Relaxed structures: P63/mmc Hf3Al3C5(0001) on Fm-3m CaS(100)

5 cells of Hf3Al3C5(0001) on 3 of CaS(100), with [1-100] along [001]; the film is strained by +3.0% and −0.9% in the plane and −0.4% along its normal. The learned potential PET-MAD placed the film on the substrate, for up to three pairs of terminations. DFT then relaxed up to 6 Å on each side of the interface, with the rest of the substrate held and the rest of the film rigid, and the same atoms of each slab alone.

The interface (15 Al, 25 C, 21 Ca, 15 Hf and 21 S atoms), relaxed in r2SCAN+rVV10:
97
Lattice="4.0193 4.0193 0 -8.0386 4.0193 0 0 0 44.8" pbc="T T F"
S -2.006 2.008 6.585
S -6.026 6.027 6.585
S -2.007 6.027 6.585
Ca -4.016 4.017 6.667
Ca 0.003 4.017 6.667
Ca -4.016 8.036 6.667
Ca -2.007 2.009 9.425
Ca -6.027 6.028 9.425
Ca -2.007 6.028 9.425
S 0 -0.001 9.46
S -4.019 4.019 9.46
S 0.001 4.019 9.46
Ca 0 0 12.283
S -2.01 2.01 12.283
S 2.01 2.01 12.283
Ca -4.019 4.019 12.283
Ca 0 4.019 12.283
S -2.01 6.029 12.283
S 0 0 15.125
Ca -2.01 2.01 15.125
Ca 2.01 2.01 15.125
S -4.019 4.019 15.125
S 0 4.019 15.125
Ca -2.01 6.029 15.125
Ca 0 0 17.967
S -2.01 2.01 17.967
S 2.01 2.01 17.967
Ca -4.019 4.019 17.967
Ca 0 4.019 17.967
S -2.01 6.029 17.967
Ca -1.999 2.024 20.795
Ca 1.993 2.025 20.811
S -4.027 4.025 20.783
S 0.011 4.035 20.802
Ca -1.997 6.017 20.811
S -4.019 8.033 20.782
Ca 0.028 0.033 23.526
Ca -3.991 4.058 23.528
Ca 0.066 4.094 23.628
S 1.923 2.086 23.703
S -1.937 5.955 23.703
S -1.967 2.061 23.778
Al -2.178 1.86 26.221
Al 1.096 2.558 26.301
Al -1.48 5.136 26.299
Al -4.662 4.282 26.4
Al -3.78 7.413 26.398
C 0.436 4.474 26.647
C -0.319 1.294 27
C -2.746 3.72 26.996
C -5.159 6.125 27.167
C -1.935 6.921 27.158
Hf -4.087 2.442 28.579
Hf -0.854 3.182 28.556
Hf 2.424 3.968 28.575
Hf -6.461 4.803 28.607
Hf -3.255 5.617 28.61
C -2.186 1.857 29.757
C 1.002 2.677 29.795
C -4.592 4.238 29.817
C -1.36 5.041 29.791
C -3.82 7.482 29.82
Hf 0.488 4.527 31.14
Hf -0.312 1.319 31.17
Hf -2.724 3.727 31.172
Hf -5.143 6.141 31.187
Hf -1.923 6.939 31.188
C -4.061 2.39 32.496
C -0.846 3.194 32.496
C 2.369 3.997 32.496
C -6.473 4.801 32.496
C -3.258 5.605 32.496
Hf -2.194 1.847 33.781
Hf 1.022 2.651 33.781
Hf -4.605 4.259 33.781
Hf -1.39 5.062 33.781
Hf -3.802 7.474 33.781
C -0.309 1.323 35.162
C -2.72 3.735 35.162
C 0.495 4.538 35.162
C -5.132 6.146 35.162
C -1.916 6.95 35.162
Al -4.061 2.394 36.063
Al -0.846 3.198 36.063
Al 2.37 4.002 36.063
Al -6.473 4.806 36.063
Al -3.257 5.61 36.063
C -4.073 2.386 38.024
C -0.858 3.19 38.024
C 2.358 3.994 38.024
C -6.485 4.798 38.024
C -3.269 5.602 38.024
Al -0.3 1.337 38.23
Al -2.711 3.748 38.23
Al 0.504 4.552 38.23
Al -5.123 6.16 38.23
Al -1.908 6.964 38.23

The strained slab of P63/mmc Hf3Al3C5(0001) alone (15 Al, 25 C and 15 Hf atoms), relaxed in r2SCAN+rVV10:
55
Lattice="4.0193 4.0193 0 -8.0386 4.0193 0 0 0 25.6" pbc="T T F"
Al -2.198 1.843 6.856
Al 1.018 2.647 6.855
Al -4.609 4.255 6.855
Al -1.394 5.058 6.856
Al -3.806 7.47 6.855
C -0.333 1.297 7.437
C -2.745 3.709 7.437
C 0.47 4.513 7.436
C -5.157 6.12 7.437
C -1.941 6.924 7.437
Hf -4.052 2.397 9.08
Hf -0.836 3.201 9.079
Hf 2.38 4.005 9.08
Hf -6.463 4.809 9.079
Hf -3.248 5.613 9.079
C -2.191 1.849 10.263
C 1.024 2.653 10.263
C -4.603 4.261 10.263
C -1.387 5.064 10.263
C -3.799 7.476 10.263
Hf -0.316 1.312 11.641
Hf -2.727 3.724 11.641
Hf 0.488 4.528 11.641
Hf -5.139 6.135 11.641
Hf -1.923 6.939 11.641
C -4.068 2.389 12.964
C -0.853 3.192 12.964
C 2.363 3.996 12.964
C -6.48 4.8 12.964
C -3.264 5.604 12.964
Hf -2.201 1.846 14.25
Hf 1.015 2.65 14.25
Hf -4.612 4.258 14.25
Hf -1.397 5.061 14.25
Hf -3.808 7.473 14.25
C -0.315 1.322 15.63
C -2.727 3.733 15.63
C 0.489 4.537 15.63
C -5.139 6.145 15.63
C -1.923 6.949 15.63
Al -4.068 2.393 16.531
Al -0.852 3.197 16.531
Al 2.363 4.001 16.531
Al -6.479 4.805 16.531
Al -3.264 5.609 16.531
C -4.08 2.385 18.493
C -0.864 3.189 18.493
C 2.351 3.993 18.493
C -6.491 4.797 18.493
C -3.276 5.601 18.493
Al -0.306 1.336 18.698
Al -2.718 3.747 18.698
Al 0.497 4.551 18.698
Al -5.13 6.159 18.698
Al -1.914 6.963 18.698

The interface (15 Al, 25 C, 21 Ca, 15 Hf and 21 S atoms), relaxed in r2SCAN+rVV10:
97
Lattice="4.0193 4.0193 0 -8.0386 4.0193 0 0 0 44.8" pbc="T T F"
S -2.006 2.008 6.579
S -6.026 6.027 6.579
S -2.007 6.027 6.579
Ca -4.016 4.017 6.66
Ca 0.003 4.017 6.66
Ca -4.016 8.036 6.66
Ca -2.007 2.009 9.419
Ca -6.027 6.028 9.419
Ca -2.007 6.028 9.419
S 0 -0.001 9.454
S -4.019 4.019 9.454
S 0.001 4.019 9.454
Ca 0 0 12.276
S -2.01 2.01 12.276
S 2.01 2.01 12.276
Ca -4.019 4.019 12.276
Ca 0 4.019 12.276
S -2.01 6.029 12.276
S 0 0 15.118
Ca -2.01 2.01 15.118
Ca 2.01 2.01 15.118
S -4.019 4.019 15.118
S 0 4.019 15.118
Ca -2.01 6.029 15.118
Ca 0 0 17.96
S -2.01 2.01 17.96
S 2.01 2.01 17.96
Ca -4.019 4.019 17.96
Ca 0 4.019 17.96
S -2.01 6.029 17.96
S 0.003 0.003 20.814
Ca -2.008 2.017 20.787
Ca 2.01 2.014 20.793
S -4.013 4.02 20.798
S -0.001 4.031 20.783
Ca -2.005 6.03 20.796
S 1.994 2.026 23.557
S -2.03 2.054 23.622
Ca -3.981 4.048 23.639
Ca 0.037 4.063 23.615
S -1.963 5.991 23.638
Ca 0.023 0.042 23.665
Al -2.463 2.111 26.115
Al -1.756 5.415 26.141
Al 0.747 2.883 26.496
C -3.104 3.978 26.502
C 0.123 4.762 26.466
Al -4.969 4.578 26.606
C -0.66 1.56 26.672
C -6.299 3.189 26.718
C -5.474 6.41 26.808
Al -4.121 7.752 26.776
Al -3.011 3.98 28.521
Al 0.14 4.839 28.501
Al -0.699 1.633 28.627
Al -6.243 3.142 28.657
Al -5.506 6.395 28.719
C -2.548 2.128 29.468
C 0.662 2.947 29.5
C -4.924 4.513 29.5
C -1.714 5.314 29.477
C -4.139 7.754 29.5
Hf -4.4 2.637 30.879
Hf -1.197 3.456 30.878
Hf 2 4.253 30.894
Hf -6.842 5.036 30.909
Hf -3.609 5.836 30.899
C -0.66 1.574 32.169
C -6.287 3.182 32.169
C -3.072 3.986 32.169
C 0.143 4.79 32.169
C -5.484 6.398 32.169
Hf -2.533 2.111 33.521
Hf 0.682 2.915 33.521
Hf -4.945 4.523 33.521
Hf -1.729 5.327 33.521
Hf -4.141 7.738 33.521
C -4.41 2.648 34.884
C -1.194 3.452 34.884
C 2.021 4.256 34.884
C -6.821 5.06 34.884
C -3.606 5.864 34.884
Hf -0.647 1.588 36.063
Hf -6.274 3.196 36.063
Hf -3.059 3.999 36.063
Hf 0.157 4.803 36.063
Hf -5.47 6.411 36.063
C -2.545 2.1 37.773
C 0.67 2.904 37.773
C -4.957 4.512 37.773
C -1.741 5.316 37.773
C -4.153 7.727 37.773
Al -4.407 2.65 38.251
Al -1.191 3.454 38.251
Al 2.024 4.258 38.251
Al -6.818 5.062 38.251
Al -3.603 5.865 38.251

The strained slab of P63/mmc Hf3Al3C5(0001) alone (15 Al, 25 C and 15 Hf atoms), relaxed in r2SCAN+rVV10:
55
Lattice="4.0193 4.0193 0 -8.0386 4.0193 0 0 0 25.6" pbc="T T F"
Al -2.507 2.143 6.893
Al 0.708 2.947 6.893
Al -4.919 4.554 6.893
Al -1.703 5.358 6.893
Al -4.115 7.77 6.893
C -0.659 1.583 7.093
C -6.286 3.191 7.093
C -3.071 3.994 7.093
C 0.145 4.798 7.093
C -5.482 6.406 7.093
Al -0.646 1.594 9.057
Al -6.273 3.202 9.057
Al -3.058 4.006 9.057
Al 0.158 4.81 9.057
Al -5.469 6.417 9.057
C -2.525 2.129 9.95
C 0.691 2.933 9.95
C -4.936 4.54 9.95
C -1.721 5.344 9.95
C -4.132 7.756 9.95
Hf -4.408 2.647 11.342
Hf -1.192 3.451 11.342
Hf 2.023 4.255 11.342
Hf -6.819 5.059 11.342
Hf -3.604 5.862 11.342
C -0.651 1.585 12.624
C -6.278 3.193 12.624
C -3.062 3.997 12.624
C 0.153 4.801 12.624
C -5.474 6.409 12.624
Hf -2.524 2.122 13.976
Hf 0.692 2.926 13.976
Hf -4.935 4.534 13.976
Hf -1.72 5.338 13.976
Hf -4.131 7.749 13.976
C -4.4 2.659 15.339
C -1.185 3.463 15.339
C 2.031 4.267 15.339
C -6.812 5.071 15.339
C -3.596 5.875 15.339
Hf -0.637 1.599 16.518
Hf -6.264 3.207 16.518
Hf -3.049 4.011 16.518
Hf 0.167 4.814 16.518
Hf -5.461 6.422 16.518
C -2.536 2.111 18.229
C 0.68 2.915 18.229
C -4.947 4.523 18.229
C -1.732 5.327 18.229
C -4.143 7.738 18.229
Al -4.397 2.661 18.706
Al -1.181 3.465 18.706
Al 2.034 4.269 18.706
Al -6.808 5.073 18.706
Al -3.593 5.876 18.706
